Relaxed structures: I-42d AgAlSe2(110) on Fm-3m CaO(100)

2 cells of AgAlSe2(110) on 8 of CaO(100), with [1-11] along [011]; the film is strained by +1.6% and −1.6% in the plane and +0.1% along its normal. The learned potential PET-MAD placed the film on the substrate, for up to three pairs of terminations. DFT then relaxed up to 6 Å on each side of the interface, with the rest of the substrate held and the rest of the film rigid, and the same atoms of each slab alone.

The interface (18 Ag, 18 Al, 64 Ca, 64 O and 36 Se atoms), relaxed in r2SCAN+rVV10:
200
Lattice="-6.7783 0 0 -3.3892 -13.5567 0 0 0 50.4" pbc="T T F"
Ca -8.472 -11.865 6.634
Ca -5.083 -11.865 6.634
Ca -8.472 -8.476 6.634
Ca -5.083 -8.476 6.634
Ca -5.083 -5.087 6.634
Ca -1.694 -5.087 6.634
Ca -5.083 -1.698 6.634
Ca -1.694 -1.698 6.634
O -6.779 -10.171 6.665
O -3.39 -10.171 6.665
O -6.779 -6.781 6.665
O -3.39 -6.781 6.665
O -6.779 -3.392 6.665
O -3.39 -3.392 6.665
O -3.39 -0.003 6.665
O -0.001 -0.003 6.665
O -8.474 -11.862 9.01
O -5.085 -11.862 9.01
Ca -6.778 -10.169 9
Ca -3.389 -10.169 9
O -8.474 -8.473 9.01
O -5.085 -8.473 9.01
Ca -6.778 -6.779 9
Ca -3.389 -6.779 9
O -5.085 -5.084 9.01
O -1.695 -5.084 9.01
Ca -6.778 -3.39 9
Ca -3.389 -3.39 9
O -5.085 -1.695 9.01
O -1.695 -1.695 9.01
Ca -6.778 -0.001 9
Ca -3.389 -0.001 9
Ca -8.473 -11.862 11.392
Ca -5.084 -11.862 11.392
O -6.778 -10.167 11.392
O -3.389 -10.167 11.392
Ca -8.473 -8.473 11.392
Ca -5.084 -8.473 11.392
O -6.778 -6.778 11.392
O -3.389 -6.778 11.392
Ca -5.084 -5.084 11.392
Ca -1.695 -5.084 11.392
O -6.778 -3.389 11.392
O -3.389 -3.389 11.392
Ca -5.084 -1.695 11.392
Ca -1.695 -1.695 11.392
O -3.389 0 11.392
O 0 0 11.392
O -8.473 -11.862 13.788
O -5.084 -11.862 13.788
Ca -6.778 -10.167 13.788
Ca -3.389 -10.167 13.788
O -8.473 -8.473 13.788
O -5.084 -8.473 13.788
Ca -6.778 -6.778 13.788
Ca -3.389 -6.778 13.788
O -5.084 -5.084 13.788
O -1.695 -5.084 13.788
Ca -6.778 -3.389 13.788
Ca -3.389 -3.389 13.788
O -5.084 -1.695 13.788
O -1.695 -1.695 13.788
Ca -3.389 0 13.788
Ca 0 0 13.788
Ca -8.473 -11.862 16.185
Ca -5.084 -11.862 16.185
O -6.778 -10.167 16.185
O -3.389 -10.167 16.185
Ca -8.473 -8.473 16.185
Ca -5.084 -8.473 16.185
O -6.778 -6.778 16.185
O -3.389 -6.778 16.185
Ca -5.084 -5.084 16.185
Ca -1.695 -5.084 16.185
O -6.778 -3.389 16.185
O -3.389 -3.389 16.185
Ca -5.084 -1.695 16.185
Ca -1.695 -1.695 16.185
O -3.389 0 16.185
O 0 0 16.185
O -8.473 -11.862 18.581
O -5.084 -11.862 18.581
Ca -6.778 -10.167 18.581
Ca -3.389 -10.167 18.581
O -8.473 -8.473 18.581
O -5.084 -8.473 18.581
Ca -6.778 -6.778 18.581
Ca -3.389 -6.778 18.581
O -5.084 -5.084 18.581
O -1.695 -5.084 18.581
Ca -6.778 -3.389 18.581
Ca -3.389 -3.389 18.581
O -5.084 -1.695 18.581
O -1.695 -1.695 18.581
Ca -3.389 0 18.581
Ca 0 0 18.581
Ca -5.085 -11.866 20.883
O -6.751 -13.526 21.028
O -3.419 -13.518 21.015
Ca -8.465 -11.861 21.007
O -6.743 -10.203 21.008
O -3.413 -10.201 21.012
Ca -8.461 -8.461 20.969
Ca -5.085 -8.47 20.952
O -6.793 -6.779 20.956
O -3.377 -6.786 20.96
Ca -5.094 -5.084 20.966
Ca -1.697 -5.08 20.96
O -6.776 -3.383 20.979
O -3.406 -3.376 20.956
Ca -5.093 -1.703 20.982
Ca -1.698 -1.696 20.988
O -5.091 -8.463 23.166
O -8.45 -11.814 23.257
O -8.452 -8.475 23.302
Ca -3.409 -6.769 23.328
O -5.09 -5.096 23.276
O -1.725 -5.095 23.25
Ca -3.403 -3.422 23.331
O -5.116 -1.696 23.305
O -1.681 -1.659 23.254
Ca -6.803 -10.083 23.437
Ca -3.294 -10.059 23.405
Ca -6.772 -6.755 23.358
Ca -6.813 -3.419 23.394
Ca -6.739 -0.079 23.419
Ca -3.452 -0.083 23.466
O -5.139 -12.043 24.218
Al -4.828 -11.729 25.915
Se -4.735 -9.377 26.049
Se -3.056 -2.77 26.184
Se -9.366 -12.665 26.34
Se -7.477 -5.827 26.478
Ag -5.28 -1.593 26.756
Ag -6.93 -8.404 26.913
Al -2.769 -4.837 27.062
Se -5.967 -12.639 27.937
Al -8.238 -12.022 28.328
Se -4.166 -6.149 28.386
Ag -4.262 -8.994 28.507
Al -6.369 -5.23 28.519
Ag -2.334 -1.638 28.473
Se -8.431 -9.63 28.629
Se -6.647 -2.849 28.651
Se -9.146 -12.995 30.351
Ag -4.919 -12.213 30.368
Se -7.427 -6.265 30.402
Al -7.377 -8.67 30.543
Ag -3.076 -5.188 30.638
Al -5.662 -1.822 30.567
Se -3.391 -2.568 30.699
Se -5.175 -9.521 30.822
Se -8.486 -9.347 32.533
Se -6.791 -2.569 32.533
Ag -8.235 -11.982 32.643
Ag -6.54 -5.203 32.643
Al -3.974 -8.625 32.685
Al -2.279 -1.846 32.685
Se -5.797 -13.012 32.839
Se -4.102 -6.234 32.839
Se -4.948 -9.624 34.627
Se -3.254 -2.846 34.627
Al -4.822 -12.015 34.78
Ag -7.383 -8.59 34.826
Al -3.128 -5.237 34.78
Ag -5.688 -1.811 34.826
Se -9.335 -12.736 34.935
Se -7.64 -5.958 34.935
Se -5.944 -12.736 36.765
Se -4.249 -5.958 36.765
Al -8.21 -12.014 36.916
Ag -3.998 -8.592 36.875
Al -6.515 -5.236 36.916
Ag -2.303 -1.814 36.875
Se -8.339 -9.623 37.071
Se -6.644 -2.845 37.071
Se -9.174 -13.015 38.884
Se -7.48 -6.236 38.884
Ag -4.836 -11.956 39.05
Al -7.355 -8.639 39.004
Ag -3.141 -5.178 39.05
Al -5.66 -1.861 39.004
Se -5.078 -9.323 39.154
Se -3.384 -2.545 39.154
Se -8.505 -9.438 40.934
Se -6.81 -2.659 40.934
Al -3.951 -8.568 41.149
Al -2.256 -1.789 41.149
Se -5.896 -12.945 41.271
Ag -8.551 -12.139 41.35
Se -4.202 -6.167 41.271
Ag -6.856 -5.361 41.35
Al -4.335 -11.802 42.639
Al -2.64 -5.023 42.639
Ag -7.129 -8.11 42.7
Ag -5.434 -1.331 42.7
Se -4.863 -9.543 43.103
Se -3.168 -2.764 43.103
Se -9.334 -12.645 43.796
Se -7.639 -5.866 43.796

The strained slab of I-42d AgAlSe2(110) alone (18 Ag, 18 Al and 36 Se atoms), relaxed in r2SCAN+rVV10:
72
Lattice="-6.7783 0 0 -3.3892 -13.5567 0 0 0 32" pbc="T T F"
Se -4.962 -9.632 6.984
Se -3.267 -2.853 6.984
Se -9.256 -12.624 7.644
Se -7.562 -5.845 7.644
Al -4.542 -11.564 8.125
Ag -6.923 -8.399 8.119
Al -2.847 -4.786 8.125
Ag -5.228 -1.621 8.119
Ag -4.203 -8.877 9.352
Ag -2.509 -2.099 9.352
Se -5.917 -12.867 9.541
Se -4.223 -6.088 9.541
Al -8.159 -12.018 9.661
Al -6.465 -5.239 9.661
Se -8.417 -9.631 9.879
Se -6.723 -2.852 9.879
Se -9.185 -12.996 11.608
Se -7.49 -6.217 11.608
Ag -4.858 -11.947 11.822
Al -7.388 -8.605 11.777
Ag -3.163 -5.169 11.822
Al -5.693 -1.827 11.777
Se -5.104 -9.312 11.877
Se -3.409 -2.534 11.877
Se -8.506 -9.341 13.745
Se -6.812 -2.563 13.745
Ag -8.255 -11.975 13.855
Al -3.994 -8.618 13.896
Ag -6.561 -5.197 13.855
Al -2.3 -1.84 13.896
Se -5.817 -13.006 14.051
Se -4.123 -6.228 14.051
Se -4.969 -9.618 15.839
Se -3.274 -2.839 15.839
Al -4.843 -12.008 15.992
Ag -7.404 -8.583 16.037
Al -3.148 -5.23 15.992
Ag -5.709 -1.805 16.037
Se -9.355 -12.73 16.146
Se -7.66 -5.951 16.146
Se -5.965 -12.73 17.976
Se -4.27 -5.952 17.976
Al -8.231 -12.008 18.128
Ag -4.019 -8.586 18.086
Al -6.536 -5.229 18.128
Ag -2.324 -1.808 18.086
Se -8.359 -9.617 18.282
Se -6.665 -2.839 18.282
Se -9.195 -13.008 20.096
Se -7.5 -6.23 20.096
Al -7.375 -8.633 20.216
Al -5.681 -1.854 20.216
Ag -4.856 -11.95 20.261
Ag -3.162 -5.172 20.261
Se -5.099 -9.317 20.366
Se -3.404 -2.539 20.366
Se -8.525 -9.431 22.146
Se -6.831 -2.653 22.146
Al -3.971 -8.562 22.361
Al -2.277 -1.783 22.361
Se -5.917 -12.938 22.483
Se -4.222 -6.16 22.483
Ag -8.571 -12.133 22.561
Ag -6.877 -5.354 22.561
Al -4.356 -11.795 23.851
Ag -7.149 -8.104 23.912
Al -2.661 -5.017 23.851
Ag -5.455 -1.325 23.912
Se -4.884 -9.536 24.315
Se -3.189 -2.758 24.315
Se -9.355 -12.638 25.007
Se -7.66 -5.86 25.007
